Relaxed structures: P-3m1 SiTe2(0001) on P-1 HfZrO4(101) [baddeleyite (-101)]

8 cells of SiTe2(0001) on 3 of HfZrO4(101), with [1-100] along [10-1]; the film is strained by +2.9% and +2.8% in the plane and −4.3% along its normal. The learned potential PET-MAD placed the film on the substrate, for up to three pairs of terminations. DFT then relaxed up to 6 Å on each side of the interface, with the rest of the substrate held and the rest of the film rigid, and the same atoms of each slab alone.

The interface (30 Hf, 120 O, 16 Si, 32 Te and 30 Zr atoms), relaxed in r2SCAN+rVV10:
228
Lattice="0.001 6.738 0 -15.5807 0 0 0 0 44.8" pbc="T T F"
O -12.523 5.844 6.689
O -7.329 5.844 6.689
O -2.135 5.844 6.689
O -11.714 2.094 7.59
O -6.52 2.094 7.59
O -1.327 2.094 7.59
Hf -12.764 4.057 7.616
Hf -7.571 4.057 7.616
Hf -2.377 4.057 7.616
O -14.162 2.438 7.795
O -8.968 2.438 7.795
O -3.774 2.438 7.795
Hf -13.022 0.579 7.998
Hf -7.829 0.579 7.998
Hf -2.635 0.579 7.998
O -13.919 5.322 8.629
O -8.725 5.322 8.629
O -3.532 5.322 8.629
O -11.277 4.267 8.858
O -6.083 4.267 8.858
O -0.889 4.267 8.858
Zr -10.499 2.293 9.292
Zr -5.305 2.293 9.292
Zr -0.112 2.293 9.292
O -11.627 0.296 9.502
O -6.433 0.296 9.502
O -1.24 0.296 9.502
O -14.265 0.764 9.818
O -9.071 0.764 9.818
O -3.878 0.764 9.818
Zr -15.325 5.556 10.042
Zr -10.131 5.556 10.042
Zr -4.938 5.556 10.042
O -14.655 3.598 10.578
O -9.462 3.598 10.578
O -4.268 3.598 10.578
O -12.056 2.464 10.781
O -6.862 2.464 10.781
O -1.669 2.464 10.781
Hf -12.726 0.568 11.408
Hf -7.533 0.568 11.408
Hf -2.339 0.568 11.408
O -11.705 5.305 11.57
O -6.512 5.305 11.57
O -1.318 5.305 11.57
O -14.192 5.781 11.835
O -8.998 5.781 11.835
O -3.805 5.781 11.835
Hf -13.147 3.766 11.94
Hf -7.953 3.766 11.94
Hf -2.759 3.766 11.94
O -13.801 1.837 12.582
O -8.608 1.837 12.582
O -3.414 1.837 12.582
O -11.214 0.728 12.773
O -6.02 0.728 12.773
O -0.827 0.728 12.773
Zr -10.567 5.521 13.418
Zr -5.374 5.521 13.418
Zr -0.18 5.521 13.418
O -11.621 3.54 13.557
O -6.427 3.54 13.557
O -1.234 3.54 13.557
O -14.269 4.016 13.8
O -9.076 4.016 13.8
O -3.882 4.016 13.8
Zr -15.323 2.035 13.94
Zr -10.129 2.035 13.94
Zr -4.936 2.035 13.94
O -14.677 0.089 14.585
O -9.484 0.089 14.585
O -4.29 0.089 14.585
O -12.089 5.718 14.776
O -6.896 5.718 14.776
O -1.702 5.718 14.776
Hf -12.74 3.766 15.388
Hf -7.546 3.766 15.388
Hf -2.352 3.766 15.388
O -11.705 1.782 15.535
O -6.512 1.782 15.535
O -1.318 1.782 15.535
O -14.198 2.268 15.79
O -9.005 2.268 15.79
O -3.811 2.268 15.79
Hf -13.164 0.285 15.938
Hf -7.97 0.285 15.938
Hf -2.777 0.285 15.938
O -13.814 5.07 16.55
O -8.62 5.07 16.55
O -3.426 5.07 16.55
O -11.226 3.961 16.741
O -6.033 3.961 16.741
O -0.839 3.961 16.741
Zr -10.581 2.016 17.386
Zr -5.387 2.016 17.386
Zr -0.193 2.016 17.386
O -11.634 0.034 17.526
O -6.441 0.034 17.526
O -1.247 0.034 17.526
O -14.283 0.511 17.768
O -9.089 0.511 17.768
O -3.895 0.511 17.768
Zr -15.335 5.267 17.908
Zr -10.142 5.267 17.908
Zr -4.948 5.267 17.908
O -14.69 3.322 18.553
O -9.496 3.322 18.553
O -4.302 3.322 18.553
O -12.102 2.213 18.744
O -6.909 2.213 18.744
O -1.715 2.213 18.744
Hf -12.753 0.261 19.356
Hf -7.559 0.261 19.356
Hf -2.366 0.261 19.356
O -11.718 5.015 19.504
O -6.524 5.015 19.504
O -1.331 5.015 19.504
O -14.211 5.501 19.759
O -9.017 5.501 19.759
O -3.823 5.501 19.759
Hf -13.176 3.517 19.906
Hf -7.983 3.517 19.906
Hf -2.789 3.517 19.906
O -13.827 1.565 20.518
O -8.633 1.565 20.518
O -3.44 1.565 20.518
O -11.24 0.456 20.709
O -6.046 0.456 20.709
O -0.852 0.456 20.709
Zr -10.58 5.253 21.365
Zr -5.386 5.261 21.383
Zr -0.207 5.261 21.362
O -11.633 3.265 21.482
O -6.452 3.27 21.512
O -1.265 3.279 21.489
O -14.303 3.741 21.721
O -3.919 3.734 21.735
O -9.099 3.73 21.759
Zr -10.148 1.74 21.867
Zr -4.955 1.738 21.867
Zr -15.361 1.761 21.864
O -14.693 6.581 22.49
O -9.484 6.563 22.541
O -4.295 6.572 22.525
O -12.085 5.43 22.73
O -6.887 5.413 22.803
O -1.703 5.424 22.775
Hf -12.771 3.505 23.288
Hf -7.562 3.487 23.346
Hf -2.392 3.488 23.314
O -11.755 1.546 23.448
O -6.568 1.531 23.478
O -1.359 1.556 23.458
O -14.262 2.032 23.739
O -9.073 2 23.807
O -3.881 2.009 23.782
Hf -13.204 0.018 23.914
Hf -2.737 0.01 23.998
Hf -7.973 6.718 23.997
O -13.935 4.796 24.366
O -8.723 4.741 24.515
O -3.587 4.756 24.459
O -11.375 3.668 24.781
O -1.082 3.691 24.819
O -6.209 3.645 24.879
Zr -10.566 1.639 25.238
Zr -5.338 1.652 25.262
Zr -0.108 1.758 25.318
O -11.624 6.544 25.357
O -6.43 6.562 25.447
O -1.25 6.598 25.449
O -14.337 0.233 25.607
O -9.183 0.2 25.695
O -3.973 0.209 25.654
Zr -15.378 5.034 25.722
Zr -10.253 5.043 25.769
Zr -4.982 5.044 25.818
O -14.867 3.188 26.447
O -10.002 2.992 26.738
O -4.515 3.033 26.66
Te -3.113 5.45 28.344
Te -5.321 2.224 28.429
Te -12.976 2.147 28.549
Te -1.31 2.101 28.513
Te -9.085 2.273 28.488
Te -7.235 5.365 28.467
Te -11.275 5.519 28.558
Te -14.947 5.646 28.66
Si -4.799 6.634 29.902
Si -3.168 3.347 30.024
Si -9.491 6.701 30.016
Si -11.16 3.313 30.113
Si -14.947 3.382 30.096
Si -13.091 0.137 30.313
Si -1.204 0.092 30.266
Si -7.166 4.122 30.658
Te -7.202 1.614 30.913
Te -3.265 1.166 31.646
Te -1.324 4.501 31.633
Te -13.043 4.532 31.692
Te -14.976 1.22 31.797
Te -11.069 1.191 31.756
Te -5.017 4.729 31.78
Te -9.26 4.769 31.855
Te -13.005 2.392 35.151
Te -9.11 2.392 35.151
Te -5.215 2.392 35.151
Te -1.319 2.392 35.151
Te -14.952 5.761 35.151
Te -11.057 5.761 35.151
Te -7.162 5.761 35.151
Te -3.267 5.761 35.151
Si -12.998 0.147 36.749
Si -9.103 0.147 36.749
Si -5.208 0.147 36.749
Si -1.313 0.147 36.749
Si -14.945 3.516 36.749
Si -11.05 3.516 36.749
Si -7.155 3.516 36.749
Si -3.26 3.516 36.749
Te -14.945 1.266 38.31
Te -11.05 1.266 38.31
Te -7.155 1.266 38.31
Te -3.26 1.266 38.31
Te -12.997 4.636 38.31
Te -9.102 4.636 38.31
Te -5.207 4.636 38.31
Te -1.311 4.636 38.31

The strained slab of P-3m1 SiTe2(0001) alone (16 Si and 32 Te atoms), relaxed in r2SCAN+rVV10:
48
Lattice="0.001 6.738 0 -15.5807 0 0 0 0 24" pbc="T T F"
Te -13.371 1.711 6.897
Te -11.32 5.03 6.91
Te -15.095 5.121 6.943
Te -9.415 1.733 7.287
Te -1.691 1.888 7.278
Te -7.244 4.906 7.397
Te -3.411 5.383 7.4
Si -9.393 6.085 8.133
Te -5.711 1.62 8.298
Si -11.565 2.709 8.413
Si -1.161 6.27 8.537
Si -15.143 2.952 8.642
Si -13.228 6.304 8.608
Si -3.194 3.075 9.204
Si -4.331 6.58 9.434
Si -7.299 4.246 9.843
Te -13.109 4.103 10.1
Te -15.068 0.701 10.176
Te -11.688 0.928 10.368
Te -1.196 4.342 10.399
Te -7.288 1.825 10.582
Te -9.418 5.436 10.599
Te -2.937 1.144 11.011
Te -5.127 4.78 10.991
Te -12.982 2.463 14.026
Te -9.087 2.463 14.026
Te -5.191 2.463 14.026
Te -1.296 2.463 14.026
Te -14.929 5.832 14.026
Te -11.034 5.832 14.026
Te -7.138 5.832 14.026
Te -3.243 5.832 14.026
Si -12.975 0.218 15.624
Si -9.08 0.218 15.624
Si -5.185 0.218 15.624
Si -1.289 0.218 15.624
Si -14.922 3.587 15.624
Si -11.027 3.587 15.624
Si -7.132 3.587 15.624
Si -3.237 3.587 15.624
Te -14.922 1.337 17.185
Te -11.027 1.337 17.185
Te -7.131 1.337 17.185
Te -3.236 1.337 17.185
Te -12.974 4.706 17.185
Te -9.079 4.706 17.185
Te -5.183 4.706 17.185
Te -1.288 4.706 17.185

The interface (30 Hf, 120 O, 16 Si, 32 Te and 30 Zr atoms), relaxed in r2SCAN+rVV10:
228
Lattice="0.001 6.738 0 -15.5807 0 0 0 0 44.8" pbc="T T F"
O -10.732 0.855 6.714
O -5.539 0.855 6.714
O -0.345 0.855 6.714
O -11.562 3.836 7.637
O -6.369 3.836 7.637
O -1.175 3.836 7.637
Zr -10.504 5.802 7.659
Zr -5.311 5.802 7.659
Zr -0.117 5.802 7.659
O -14.284 4.189 7.853
O -9.09 4.189 7.853
O -3.897 4.189 7.853
Zr -15.431 2.324 8.037
Zr -10.237 2.324 8.037
Zr -5.044 2.324 8.037
O -14.566 0.339 8.702
O -9.373 0.339 8.702
O -4.179 0.339 8.702
O -12.019 6.022 8.892
O -6.826 6.022 8.892
O -1.632 6.022 8.892
Hf -12.77 4.038 9.335
Hf -7.577 4.038 9.335
Hf -2.383 4.038 9.335
O -11.665 2.04 9.544
O -6.472 2.04 9.544
O -1.278 2.04 9.544
O -14.171 2.516 9.872
O -8.978 2.516 9.872
O -3.784 2.516 9.872
Hf -13.134 0.568 10.086
Hf -7.94 0.568 10.086
Hf -2.746 0.568 10.086
O -13.795 5.343 10.613
O -8.601 5.343 10.613
O -3.408 5.343 10.613
O -11.218 4.213 10.804
O -6.024 4.213 10.804
O -0.831 4.213 10.804
Zr -10.557 2.322 11.47
Zr -5.363 2.322 11.47
Zr -0.17 2.322 11.47
O -11.595 0.323 11.619
O -6.402 0.323 11.619
O -1.208 0.323 11.619
O -14.259 0.786 11.868
O -9.065 0.786 11.868
O -3.871 0.786 11.868
Zr -15.313 5.521 11.973
Zr -10.12 5.521 11.973
Zr -4.926 5.521 11.973
O -14.664 3.595 12.645
O -9.47 3.595 12.645
O -4.277 3.595 12.645
O -12.077 2.486 12.836
O -6.883 2.486 12.836
O -1.69 2.486 12.836
Hf -12.727 0.533 13.448
Hf -7.534 0.533 13.448
Hf -2.34 0.533 13.448
O -11.692 5.287 13.596
O -6.499 5.287 13.596
O -1.305 5.287 13.596
O -14.185 5.774 13.851
O -8.991 5.774 13.851
O -3.798 5.774 13.851
Hf -13.151 3.79 13.998
Hf -7.957 3.79 13.998
Hf -2.764 3.79 13.998
O -13.801 1.837 14.61
O -8.608 1.837 14.61
O -3.414 1.837 14.61
O -11.214 0.728 14.801
O -6.02 0.728 14.801
O -0.827 0.728 14.801
Zr -10.567 5.521 15.446
Zr -5.374 5.521 15.446
Zr -0.18 5.521 15.446
O -11.621 3.54 15.586
O -6.427 3.54 15.586
O -1.234 3.54 15.586
O -14.269 4.016 15.829
O -9.076 4.016 15.829
O -3.882 4.016 15.829
Zr -15.323 2.035 15.968
Zr -10.129 2.035 15.968
Zr -4.936 2.035 15.968
O -14.677 0.089 16.613
O -9.484 0.089 16.613
O -4.29 0.089 16.613
O -12.089 5.718 16.804
O -6.896 5.718 16.804
O -1.702 5.718 16.804
Hf -12.74 3.766 17.416
Hf -7.546 3.766 17.416
Hf -2.352 3.766 17.416
O -11.705 1.782 17.564
O -6.512 1.782 17.564
O -1.318 1.782 17.564
O -14.198 2.268 17.819
O -9.005 2.268 17.819
O -3.811 2.268 17.819
Hf -13.164 0.285 17.966
Hf -7.97 0.285 17.966
Hf -2.777 0.285 17.966
O -13.814 5.07 18.578
O -8.62 5.07 18.578
O -3.426 5.07 18.578
O -11.226 3.961 18.769
O -6.033 3.961 18.769
O -0.839 3.961 18.769
Zr -10.581 2.016 19.414
Zr -5.387 2.016 19.414
Zr -0.193 2.016 19.414
O -11.634 0.034 19.554
O -6.441 0.034 19.554
O -1.247 0.034 19.554
O -14.283 0.511 19.797
O -9.089 0.511 19.797
O -3.895 0.511 19.797
Zr -15.335 5.267 19.936
Zr -10.142 5.267 19.936
Zr -4.948 5.267 19.936
O -14.69 3.322 20.582
O -9.496 3.322 20.582
O -4.302 3.322 20.582
O -12.102 2.213 20.772
O -6.909 2.213 20.772
O -1.715 2.213 20.772
Hf -12.75 0.271 21.398
Hf -7.571 0.279 21.414
Hf -2.385 0.274 21.41
O -11.715 5.021 21.52
O -6.517 5.021 21.533
O -1.332 5.013 21.532
O -14.217 5.498 21.79
O -9.012 5.491 21.783
O -3.822 5.488 21.798
Hf -13.165 3.509 21.927
Hf -7.984 3.492 21.932
Hf -2.801 3.485 21.922
O -13.855 1.585 22.522
O -8.658 1.587 22.546
O -3.462 1.582 22.57
O -11.285 0.435 22.806
O -6.069 0.438 22.809
O -0.916 0.422 22.822
Zr -10.575 5.247 23.354
Zr -5.394 5.243 23.366
Zr -0.205 5.248 23.352
O -11.634 3.304 23.511
O -6.431 3.311 23.516
O -1.228 3.302 23.503
O -3.867 3.745 23.846
O -14.258 3.768 23.801
O -9.075 3.752 23.82
Zr -15.326 1.763 23.97
Zr -10.195 1.749 24.052
Zr -5.038 1.746 24.059
O -14.593 6.532 24.439
O -9.367 6.53 24.465
O -4.205 6.496 24.55
O -11.888 5.433 24.878
O -6.735 5.449 24.87
O -1.573 5.378 24.95
Hf -2.421 3.388 25.26
Hf -12.848 3.473 25.337
Hf -7.695 3.476 25.331
O -1.359 1.572 25.419
O -11.746 1.585 25.49
O -6.548 1.629 25.495
O -14.204 1.974 25.681
O -8.998 1.96 25.737
Hf -13.156 0.017 25.768
Hf -7.968 0.011 25.843
Hf -2.71 0.094 25.793
O -3.779 1.952 25.75
O -13.617 4.891 26.533
O -8.425 4.882 26.576
O -3.142 4.663 26.802
Te -6.038 0.248 28.525
Te -3.892 3.79 28.453
Te -0.002 3.811 28.452
Te -9.782 0.3 28.633
Te -2.032 0.452 28.612
Te -11.622 3.656 28.57
Te -13.67 0.422 28.672
Te -7.607 3.521 28.82
Si -1.85 2.86 30
Si -13.662 2.653 30.121
Si -4.011 6.036 30.053
Si -9.871 2.506 30.23
Si -11.746 5.91 30.225
Si -7.86 5.91 30.168
Si -0.052 5.97 30.194
Si -6.329 2.745 30.9
Te -4.076 1.716 31.493
Te -0.134 1.576 31.642
Te -11.833 1.462 31.75
Te -13.726 4.834 31.722
Te -2.059 4.965 31.686
Te -9.833 4.77 31.771
Te -5.941 5.047 31.918
Te -8.125 1.349 32.005
Te -13.826 0.413 35.176
Te -9.931 0.413 35.176
Te -6.036 0.413 35.176
Te -2.141 0.413 35.176
Te -11.878 3.782 35.176
Te -7.983 3.782 35.176
Te -4.088 3.782 35.176
Te -0.192 3.782 35.176
Si -13.819 2.658 36.774
Si -9.924 2.658 36.774
Si -6.028 2.658 36.774
Si -2.133 2.658 36.774
Si -11.871 6.027 36.774
Si -7.975 6.027 36.774
Si -4.08 6.027 36.774
Si -0.185 6.027 36.774
Te -11.871 1.539 38.335
Te -7.975 1.539 38.335
Te -4.08 1.539 38.335
Te -0.185 1.539 38.335
Te -13.818 4.908 38.335
Te -9.922 4.908 38.335
Te -6.027 4.908 38.335
Te -2.132 4.908 38.335
